Relaxed point defects in TaRe4C3 (P-6m2)

Each is one defect in a periodic cell, named by the atoms that it adds and removes. Nearby atoms may have rearranged, and its site needn't be the most stable one. Unless it was free, the lattice is the bulk crystal's, which may come from another functional.

Cu in place of one Ta atom (C36CuRe48Ta11), relaxed in r2SCAN:
96
Lattice="-8.6182 -4.9757 0 8.6182 -4.9757 0 0 0 12.8534" pbc="T T T"
Cu 0 -8.293 0
Ta -7.183 -5.757 0
Ta -4.303 -5.808 0
Ta -1.395 -5.83 0
Ta 1.395 -5.83 0
Ta 4.303 -5.808 0
Ta 7.183 -5.757 0
Ta -5.787 -3.34 0
Ta -2.873 -3.317 0
Ta 0 -3.311 0
Ta 2.873 -3.317 0
Ta 5.787 -3.34 0
C -2.87 -6.636 1.547
C 2.87 -6.636 1.547
C -1.439 -4.153 1.545
C 1.439 -4.153 1.545
C -4.313 -4.141 1.545
C 4.313 -4.141 1.545
C -2.866 -1.658 1.545
C 0 -1.655 1.547
C 2.866 -1.658 1.545
C 0 -6.57 1.569
C -7.126 -4.179 1.569
C 7.126 -4.179 1.569
Re 0 -8.293 2.823
Re -2.875 -8.29 2.875
Re 2.875 -8.29 2.875
Re -4.31 -5.804 2.873
Re -1.44 -5.805 2.875
Re 1.44 -5.805 2.875
Re 4.31 -5.804 2.873
Re -2.873 -3.317 2.87
Re 0 -3.319 2.873
Re 2.873 -3.317 2.87
Re -1.435 -0.833 2.875
Re 1.435 -0.833 2.875
Re -1.43 -9.118 5.02
Re 1.43 -9.118 5.02
Re -2.87 -6.636 5.032
Re 0 -6.642 5.02
Re 2.87 -6.636 5.032
Re -4.31 -4.146 5.029
Re -1.436 -4.148 5.029
Re 1.436 -4.148 5.029
Re 4.31 -4.146 5.029
Re -2.872 -1.658 5.029
Re 0 -1.655 5.032
Re 2.872 -1.658 5.029
C 0 -8.293 6.427
C -7.182 -5.803 6.427
C -4.308 -5.806 6.427
C -1.435 -5.806 6.427
C 1.435 -5.806 6.427
C 4.308 -5.806 6.427
C 7.182 -5.803 6.427
C -5.748 -3.318 6.427
C -2.873 -3.317 6.427
C 0 -3.316 6.427
C 2.873 -3.317 6.427
C 5.748 -3.318 6.427
Re -1.43 -9.118 7.833
Re 1.43 -9.118 7.833
Re -2.87 -6.636 7.822
Re 0 -6.642 7.833
Re 2.87 -6.636 7.822
Re -4.31 -4.146 7.825
Re -1.436 -4.148 7.825
Re 1.436 -4.148 7.825
Re 4.31 -4.146 7.825
Re -2.872 -1.658 7.825
Re 0 -1.655 7.822
Re 2.872 -1.658 7.825
Re -2.875 -8.29 9.979
Re 0 -8.293 10.03
Re 2.875 -8.29 9.979
Re -4.31 -5.804 9.98
Re -1.44 -5.805 9.979
Re 1.44 -5.805 9.979
Re 4.31 -5.804 9.98
Re -2.873 -3.317 9.983
Re 0 -3.319 9.98
Re 2.873 -3.317 9.983
Re -1.435 -0.833 9.979
Re 1.435 -0.833 9.979
C -2.87 -6.636 11.307
C 0 -6.57 11.284
C 2.87 -6.636 11.307
C -7.126 -4.179 11.284
C -1.439 -4.153 11.309
C 1.439 -4.153 11.309
C 7.126 -4.179 11.284
C -4.313 -4.141 11.309
C 4.313 -4.141 11.309
C -2.866 -1.658 11.309
C 0 -1.655 11.307
C 2.866 -1.658 11.309

Cu in place of one Re atom (C36CuRe47Ta12), relaxed in r2SCAN:
96
Lattice="-8.6182 -4.9757 0 8.6182 -4.9757 0 0 0 12.8534" pbc="T T T"
Ta -2.873 -8.289 0.003
Ta 0 -8.29 0.004
Ta -4.309 -5.802 0.003
Ta -1.438 -5.802 0.003
Ta 1.439 -5.806 0.003
Ta 4.315 -5.802 0.003
Ta -5.74 -3.314 0.004
Ta -2.867 -3.313 0.003
Ta 0.003 -3.32 0.003
Ta 2.875 -3.32 0.003
Ta -1.431 -0.826 0.003
Ta 1.439 -0.831 0.004
C -7.179 -4.145 1.534
C -1.429 -9.106 1.566
C -2.876 -6.629 1.559
C -0.008 -6.644 1.566
C 2.886 -6.644 1.566
C 1.439 -4.152 1.559
C -4.311 -4.13 1.566
C -1.434 -4.145 1.558
C 4.312 -4.145 1.558
C -2.864 -1.654 1.559
C 0.018 -1.66 1.566
C 2.86 -1.66 1.566
Re -2.876 -8.285 2.884
Re 0.005 -8.293 2.875
Re -7.179 -5.801 2.875
Re -4.321 -5.795 2.888
Re -1.442 -5.801 2.884
Re 1.439 -5.82 2.888
Re 4.32 -5.801 2.884
Re -5.745 -3.317 2.875
Re -2.864 -3.309 2.884
Re 0.005 -3.324 2.884
Re 2.873 -3.324 2.884
Re -1.42 -0.82 2.888
Re -2.878 -6.628 5.03
Re -0.007 -6.625 5.029
Re 2.885 -6.625 5.029
Re 1.439 -4.154 5.03
Cu -7.179 -4.145 5.02
Re -4.295 -4.141 5.029
Re -1.434 -4.145 5.032
Re 4.312 -4.145 5.032
Re 7.173 -4.141 5.029
Re -2.862 -1.653 5.03
Re 0 -1.67 5.029
Re 2.877 -1.67 5.029
C -2.877 -8.285 6.429
C -4.313 -5.8 6.414
C -1.443 -5.801 6.429
C 1.439 -5.811 6.414
C 4.321 -5.801 6.429
C -2.863 -3.309 6.429
C 0.005 -3.325 6.429
C 2.873 -3.325 6.429
C -1.428 -0.824 6.414
C -0.045 -8.264 6.474
C -5.695 -3.288 6.473
C 1.439 -0.883 6.474
Re -7.179 -4.145 7.725
Re -1.44 -9.118 7.816
Re -2.877 -6.629 7.826
Re -0.003 -6.629 7.816
Re 2.881 -6.628 7.816
Re 1.439 -4.153 7.826
Re -4.3 -4.142 7.816
Re -1.434 -4.145 7.821
Re 4.312 -4.145 7.821
Re -2.864 -1.653 7.826
Re 0.002 -1.664 7.816
Re 2.876 -1.664 7.816
Re -2.872 -8.287 9.973
Re 0.005 -8.293 9.971
Re -7.179 -5.8 9.971
Re -4.317 -5.797 9.983
Re -1.439 -5.804 9.973
Re 1.439 -5.816 9.983
Re 4.317 -5.804 9.973
Re -5.746 -3.317 9.971
Re -2.868 -3.311 9.973
Re 0.006 -3.32 9.973
Re 2.872 -3.32 9.973
Re -1.423 -0.821 9.983
C -1.433 -9.114 11.293
C -2.875 -6.63 11.301
C -0.003 -6.637 11.293
C 2.881 -6.637 11.293
C 1.439 -4.151 11.301
C -7.179 -4.145 11.294
C -4.308 -4.138 11.293
C -1.434 -4.145 11.294
C 4.312 -4.145 11.294
C -2.865 -1.654 11.301
C 0.009 -1.66 11.293
C 2.869 -1.66 11.293

Cu in place of one C atom (C35CuRe48Ta12), relaxed in r2SCAN:
96
Lattice="-8.6182 -4.9757 0 8.6182 -4.9757 0 0 0 12.8534" pbc="T T T"
Ta 0 -8.293 0
Ta -7.18 -5.805 0
Ta -4.304 -5.808 0
Ta -1.435 -5.803 0
Ta 1.435 -5.803 0
Ta 4.304 -5.808 0
Ta 7.18 -5.805 0
Ta -5.744 -3.319 0
Ta -2.873 -3.317 0
Ta 0 -3.311 0
Ta 2.873 -3.317 0
Ta 5.744 -3.319 0
C -5.738 -6.637 1.547
C -2.871 -6.635 1.545
C 0 -6.631 1.546
C 2.871 -6.635 1.545
C 5.738 -6.637 1.547
C -4.303 -4.151 1.547
C 4.303 -4.151 1.547
C -7.179 -4.148 1.546
C -1.435 -4.139 1.547
C 1.435 -4.139 1.547
C 7.179 -4.148 1.546
C 0 -1.657 1.545
Re 0 -8.293 2.875
Re -4.305 -5.808 2.868
Re -1.438 -5.792 2.855
Re 1.438 -5.792 2.855
Re 4.305 -5.808 2.868
Re -5.733 -3.322 2.855
Re -2.873 -3.317 2.869
Re 0 -3.312 2.868
Re 2.873 -3.317 2.869
Re 5.733 -3.322 2.855
Re -1.447 -0.837 2.855
Re 1.447 -0.837 2.855
Re 0 -6.514 4.947
Re -7.077 -4.207 4.947
Re 7.077 -4.207 4.947
Re -2.866 -6.638 5.028
Re 2.866 -6.638 5.028
Re -4.298 -4.151 5.027
Re 4.298 -4.151 5.027
Re -1.438 -4.135 5.027
Re 1.438 -4.135 5.027
Re -2.882 -1.666 5.027
Re 0 -1.651 5.028
Re 2.882 -1.666 5.027
Cu 0 -8.293 6.427
C -7.171 -5.801 6.427
C -4.301 -5.81 6.427
C -1.427 -5.797 6.427
C 1.427 -5.797 6.427
C 4.301 -5.81 6.427
C 7.171 -5.801 6.427
C -5.743 -3.329 6.427
C -2.873 -3.317 6.427
C 0 -3.308 6.427
C 2.873 -3.317 6.427
C 5.743 -3.329 6.427
Re -2.866 -6.638 7.825
Re 2.866 -6.638 7.825
Re -4.298 -4.151 7.827
Re 4.298 -4.151 7.827
Re -1.438 -4.135 7.827
Re 1.438 -4.135 7.827
Re -2.882 -1.666 7.827
Re 0 -1.651 7.825
Re 2.882 -1.666 7.827
Re 0 -6.514 7.906
Re -7.077 -4.207 7.906
Re 7.077 -4.207 7.906
Re 0 -8.293 9.979
Re -4.305 -5.808 9.985
Re -1.438 -5.792 9.998
Re 1.438 -5.792 9.998
Re 4.305 -5.808 9.985
Re -5.733 -3.322 9.998
Re -2.873 -3.317 9.984
Re 0 -3.312 9.985
Re 2.873 -3.317 9.984
Re 5.733 -3.322 9.998
Re -1.447 -0.837 9.998
Re 1.447 -0.837 9.998
C -5.738 -6.637 11.306
C -2.871 -6.635 11.309
C 0 -6.631 11.307
C 2.871 -6.635 11.309
C 5.738 -6.637 11.306
C -4.303 -4.151 11.306
C 4.303 -4.151 11.306
C -7.179 -4.148 11.307
C -1.435 -4.139 11.306
C 1.435 -4.139 11.306
C 7.179 -4.148 11.307
C 0 -1.657 11.309
